Relaxed structures: AgIn5S4Se4

In AgIn5S4Se4, one Se atom in 8 was replaced by N, P or As. All runs used one cell of 28 atoms, in which the atoms and the lattice relaxed.

N substituting for Se in AgIn5S4Se4 (P-42m), 1 in 8, spin-polarized, relaxed in r2SCAN:
28
Lattice="-5.6546 5.6546 0 -5.7233 -5.7233 0.0339 5.6549 0.0003 11.631" pbc="T T T"
Ag -5.535 -5.535 0.343
Se -7.252 -1.597 1.441
Se -1.56 -1.56 1.383
Se -4.116 1.539 1.421
N -4.527 -4.527 1.978
In -5.662 -3.002 2.908
In -8.656 -0.008 2.908
In -2.865 -0.035 2.978
In -5.69 2.79 2.978
S -4.376 -1.428 4.467
S -7.083 1.279 4.467
S -1.341 1.301 4.507
S -4.354 4.314 4.507
In -2.881 -2.881 5.817
In -2.826 2.829 5.779
S -4.342 1.312 7.049
S -1.374 -1.374 7.088
S 1.36 1.36 7.117
S -1.321 4.334 7.066
In -0.021 -2.867 8.646
In -2.867 -0.021 8.646
In 2.867 0.011 8.673
In 0.011 2.867 8.673
Se -1.5 -4.193 10.242
Se 1.537 -1.557 10.177
Se -4.193 -1.5 10.242
Se -1.557 1.537 10.177
Ag -0.034 -0.034 11.647

P substituting for Se in AgIn5S4Se4 (P-42m), 1 in 8, spin-polarized, relaxed in r2SCAN:
28
Lattice="-5.7359 5.7359 0 -5.6452 -5.6452 -0.0187 5.7091 -0.0268 11.7986" pbc="T T T"
Ag -5.731 0.005 -0.004
Ag -5.542 -5.542 0.115
P -4.074 -4.074 1.399
Se -7.236 -1.5 1.529
Se -1.546 -1.546 1.473
Se -4.17 1.566 1.474
In -5.567 -2.857 2.952
In -8.593 0.169 2.952
In -2.846 0.031 3.052
In -5.705 2.89 3.052
S -4.329 -1.302 4.605
S -7.038 1.407 4.605
S -1.353 1.364 4.591
S -4.372 4.383 4.591
In -2.798 -2.798 5.869
In -2.862 2.873 5.859
S -1.316 -1.316 7.211
S 1.344 1.344 7.185
S -4.35 1.386 7.199
S -1.372 4.364 7.182
In 2.853 -0.017 8.733
In -0.017 2.853 8.733
In 0.029 -2.845 8.752
In -2.845 0.029 8.752
Se -1.494 -4.161 10.309
Se -4.161 -1.494 10.309
Se 1.568 -1.548 10.315
Se -1.548 1.568 10.315

P substituting for Se in AgIn5S4Se4 (P-42m), 1 in 8, spin-polarized, relaxed in PBEsol:
28
Lattice="-5.6834 5.6834 0 -5.5705 -5.5705 -0.0215 5.6486 -0.0348 11.5448" pbc="T T T"
Ag -5.486 -5.486 0.068
P -3.993 -3.993 1.276
Se -1.565 -1.565 1.374
Se -7.184 -1.501 1.42
Se -4.095 1.588 1.368
In -5.488 -2.809 2.851
In -8.492 0.196 2.851
In -2.811 0.04 2.963
In -5.643 2.872 2.963
S -4.309 -1.25 4.525
S -1.302 1.328 4.509
S -6.934 1.375 4.525
S -4.356 4.381 4.509
In -2.76 -2.76 5.742
In -2.829 2.854 5.729
S -1.262 -1.262 7.043
S 1.293 1.293 7.018
S -4.333 1.35 7.029
S -1.327 4.356 7.019
In 0.039 -2.809 8.587
In -2.809 0.039 8.587
In 2.82 -0.022 8.572
In -0.022 2.82 8.572
Se -1.506 -4.07 10.168
Se 1.593 -1.57 10.182
Se -4.07 -1.506 10.168
Se -1.57 1.593 10.182
Ag -0.014 -0.014 11.517

As substituting for Se in AgIn5S4Se4 (P-42m), 1 in 8, spin-polarized, relaxed in r2SCAN:
28
Lattice="-5.7656 5.7656 0 -5.6511 -5.6511 -0.0099 5.7177 -0.0479 11.7819" pbc="T T T"
Ag -5.632 -5.632 0.046
Ag -5.764 0.002 0.007
As -4.036 -4.036 1.298
Se -1.558 -1.558 1.509
Se -7.265 -1.499 1.545
Se -4.199 1.566 1.491
In -5.591 -2.852 2.963
In -8.618 0.175 2.963
In -2.867 0.038 3.07
In -5.728 2.898 3.07
S -4.343 -1.303 4.622
S -7.069 1.423 4.622
S -1.367 1.374 4.598
S -4.391 4.398 4.598
In -2.804 -2.804 5.871
In -2.876 2.89 5.863
S -1.32 -1.32 7.207
S 1.343 1.343 7.173
S -4.366 1.4 7.199
S -1.386 4.38 7.184
In 0.037 -2.851 8.742
In -2.851 0.037 8.742
In 2.857 -0.019 8.719
In -0.019 2.857 8.719
Se -1.503 -4.153 10.297
Se -4.153 -1.503 10.297
Se 1.57 -1.546 10.302
Se -1.546 1.57 10.302

As substituting for Se in AgIn5S4Se4 (P-42m), 1 in 8, spin-polarized, relaxed in PBEsol:
28
Lattice="-5.7125 5.7125 0 -5.5759 -5.5759 -0.0158 5.6599 -0.0527 11.5308" pbc="T T T"
Ag -5.566 -5.566 0.001
As -3.944 -3.944 1.17
Se -1.573 -1.573 1.406
Se -7.213 -1.501 1.436
Se -4.124 1.588 1.381
In -5.506 -2.805 2.86
In -8.517 0.207 2.86
In -2.829 0.048 2.978
In -5.664 2.884 2.978
S -4.32 -1.248 4.541
S -1.316 1.34 4.516
S -6.961 1.393 4.541
S -4.373 4.397 4.516
In -2.763 -2.763 5.741
In -2.843 2.87 5.733
S -1.265 -1.265 7.042
S 1.292 1.292 7.005
S -4.348 1.365 7.032
S -1.34 4.372 7.021
In 0.044 -2.817 8.579
In -2.817 0.044 8.579
In 2.826 -0.022 8.557
In -0.022 2.826 8.557
Se -1.515 -4.065 10.16
Se 1.592 -1.566 10.17
Se -4.065 -1.515 10.16
Se -1.566 1.592 10.17
Ag -0.036 -0.036 11.515
